Relaxed surfaces of AlCu4 (I4/m)

Miller indices refer to the conventional cell with roughly a = 5.7 Å, c = 3.6 Å. A slab's termination, or an adsorbate's site, needn't be the most stable one. Unless it was free, the lattice is the bulk crystal's, which may come from another functional.

A (120) slab with Cu6 beyond the crystal's formula (Al16Cu70), relaxed in r2SCAN:
86
Lattice="7.189 0 0 0 12.8814 0 0 0 24.468" pbc="T T F"
Cu 3.594 2.533 7.212
Cu 0 2.752 7.189
Cu 0 5.222 7.21
Cu 3.594 5.178 7.204
Cu 0 7.713 7.243
Cu 3.594 7.78 7.205
Al 3.594 10.305 7.18
Cu 3.594 12.846 7.248
Al 1.712 1.249 8.277
Al 5.477 1.249 8.277
Cu 1.822 3.872 8.307
Cu 5.367 3.872 8.307
Cu 1.814 6.47 8.323
Cu 5.375 6.47 8.323
Cu 1.771 9.035 8.351
Cu 5.418 9.035 8.351
Cu 1.768 11.574 8.389
Cu 5.421 11.574 8.389
Cu 0 10.302 9.612
Cu 0 12.843 9.626
Cu 0 2.575 9.667
Cu 3.594 2.572 9.689
Al 3.594 5.149 9.67
Al 0 5.151 9.662
Cu 0 7.738 9.668
Cu 3.594 7.727 9.676
Cu 3.594 10.307 9.706
Cu 3.594 12.875 9.705
Cu 1.787 1.291 10.902
Cu 5.402 1.291 10.902
Cu 1.791 3.851 10.932
Cu 5.398 3.851 10.932
Cu 1.796 6.45 10.941
Cu 5.393 6.45 10.941
Al 1.793 9.018 10.942
Al 5.396 9.018 10.942
Cu 1.784 11.585 10.941
Cu 5.405 11.585 10.941
Al 0 0 12.234
Al 3.594 0 12.234
Cu 0 2.566 12.225
Cu 3.594 2.563 12.222
Cu 0 5.158 12.222
Cu 3.594 5.154 12.22
Cu 0 7.724 12.246
Cu 3.594 7.728 12.248
Cu 0 10.316 12.243
Cu 3.594 10.319 12.246
Cu 1.784 1.296 13.527
Cu 5.405 1.296 13.527
Al 1.793 3.864 13.526
Al 5.396 3.864 13.526
Cu 1.796 6.432 13.527
Cu 5.393 6.432 13.527
Cu 1.791 9.031 13.536
Cu 5.398 9.031 13.536
Cu 1.787 11.59 13.566
Cu 5.402 11.59 13.566
Cu 0 0.038 14.842
Cu 3.594 0.007 14.763
Cu 3.594 2.575 14.762
Cu 0 5.144 14.8
Cu 3.594 5.155 14.792
Al 0 7.73 14.806
Al 3.594 7.733 14.798
Cu 0 10.306 14.801
Cu 3.594 10.31 14.779
Cu 0 2.58 14.857
Cu 1.768 1.307 16.079
Cu 5.421 1.307 16.079
Cu 1.771 3.846 16.117
Cu 5.418 3.846 16.117
Cu 1.814 6.412 16.145
Cu 5.375 6.412 16.145
Cu 1.822 9.009 16.161
Cu 5.367 9.009 16.161
Al 1.712 11.633 16.191
Al 5.477 11.633 16.191
Cu 3.594 0.035 17.22
Cu 0 5.168 17.225
Al 3.594 2.577 17.288
Cu 3.594 5.102 17.263
Cu 0 7.659 17.258
Cu 3.594 7.703 17.264
Cu 0 10.129 17.279
Cu 3.594 10.348 17.256

A (120) slab with Cu8 beyond the crystal's formula (Al16Cu72), relaxed in r2SCAN:
88
Lattice="7.189 0 0 0 12.8814 0 0 0 24.468" pbc="T T F"
Cu 0 0.029 7.226
Cu 0 2.613 7.196
Cu 3.594 2.594 7.195
Cu 0 5.153 7.216
Cu 3.594 5.168 7.219
Cu 0 7.666 7.226
Cu 3.594 7.754 7.196
Al 3.594 10.275 7.163
Cu 3.594 12.823 7.197
Al 1.808 1.281 8.319
Al 5.381 1.281 8.319
Cu 1.8 3.869 8.324
Cu 5.389 3.869 8.324
Cu 1.808 6.454 8.324
Cu 5.381 6.454 8.324
Cu 1.765 9.016 8.326
Cu 5.424 9.016 8.326
Cu 1.767 11.561 8.337
Cu 5.422 11.561 8.337
Cu 0 10.3 9.586
Cu 0 2.583 9.697
Cu 3.594 2.592 9.705
Al 0 5.154 9.677
Al 3.594 5.153 9.683
Cu 0 7.735 9.654
Cu 3.594 7.728 9.663
Cu 3.594 10.309 9.68
Cu 0 12.84 9.678
Cu 3.594 12.861 9.698
Cu 1.791 1.293 10.907
Cu 5.398 1.293 10.907
Cu 1.795 6.453 10.939
Cu 5.394 6.453 10.939
Al 1.791 9.021 10.917
Al 5.398 9.021 10.917
Cu 1.791 11.581 10.929
Cu 5.398 11.581 10.929
Cu 1.792 3.858 10.955
Cu 5.397 3.858 10.955
Al 0 0 12.234
Al 3.594 0 12.234
Cu 0 2.566 12.249
Cu 3.594 2.565 12.237
Cu 0 5.161 12.235
Cu 3.594 5.157 12.235
Cu 0 7.721 12.233
Cu 3.594 7.725 12.233
Cu 0 10.315 12.219
Cu 3.594 10.316 12.231
Cu 1.791 1.301 13.539
Cu 5.398 1.301 13.539
Cu 1.795 6.428 13.529
Cu 5.394 6.428 13.529
Cu 1.792 9.023 13.513
Cu 5.397 9.023 13.513
Al 1.791 3.86 13.551
Al 5.398 3.86 13.551
Cu 1.791 11.589 13.561
Cu 5.398 11.589 13.561
Cu 0 0.041 14.79
Cu 3.594 0.02 14.77
Cu 3.594 2.572 14.788
Cu 0 5.146 14.814
Cu 3.594 5.154 14.805
Al 0 7.727 14.791
Al 3.594 7.728 14.785
Cu 0 10.298 14.771
Cu 3.594 10.29 14.763
Cu 0 2.581 14.882
Cu 1.767 1.32 16.131
Cu 5.422 1.32 16.131
Cu 1.765 3.865 16.142
Cu 5.424 3.865 16.142
Cu 1.808 6.428 16.144
Cu 5.381 6.428 16.144
Cu 1.8 9.013 16.144
Cu 5.389 9.013 16.144
Al 1.808 11.601 16.149
Al 5.381 11.601 16.149
Cu 0 5.215 17.242
Cu 3.594 7.713 17.249
Cu 0 12.853 17.242
Cu 3.594 0.058 17.271
Al 3.594 2.607 17.305
Cu 3.594 5.128 17.272
Cu 0 7.728 17.252
Cu 0 10.269 17.272
Cu 3.594 10.288 17.273

A (120) slab with Al3Cu2 beyond the crystal's formula (Al10Cu30), relaxed in r2SCAN:
40
Lattice="3.5945 0 0 0 12.8814 0 0 0 23.1799" pbc="T T F"
Al 0 7.713 7.086
Al 0 10.364 7.084
Cu 0 0.01 7.171
Cu 0 2.605 7.214
Cu 0 5.155 7.181
Al 1.797 1.3 8.334
Cu 1.797 3.88 8.331
Cu 1.797 6.45 8.273
Cu 1.797 9.02 8.337
Cu 1.797 11.6 8.313
Cu 0 2.591 9.714
Al 0 5.15 9.66
Cu 0 7.733 9.663
Cu 0 10.312 9.65
Cu 0 12.863 9.684
Cu 1.797 1.298 10.922
Cu 1.797 6.452 10.906
Al 1.797 9.023 10.947
Cu 1.797 11.581 10.934
Cu 1.797 3.86 10.956
Cu 0 5.157 12.224
Cu 0 10.318 12.246
Al 0 12.875 12.232
Cu 0 2.565 12.274
Cu 0 7.719 12.258
Cu 1.797 1.284 13.517
Al 1.797 3.867 13.519
Cu 1.797 6.426 13.466
Cu 1.797 9.035 13.496
Cu 1.797 11.587 13.53
Cu 0 5.137 14.849
Al 0 7.717 14.846
Cu 0 12.879 14.843
Cu 0 2.567 14.907
Cu 0 10.299 14.867
Cu 1.797 3.862 15.999
Cu 1.797 6.412 15.966
Cu 1.797 9.007 16.008
Al 1.797 1.304 16.094
Al 1.797 11.534 16.096
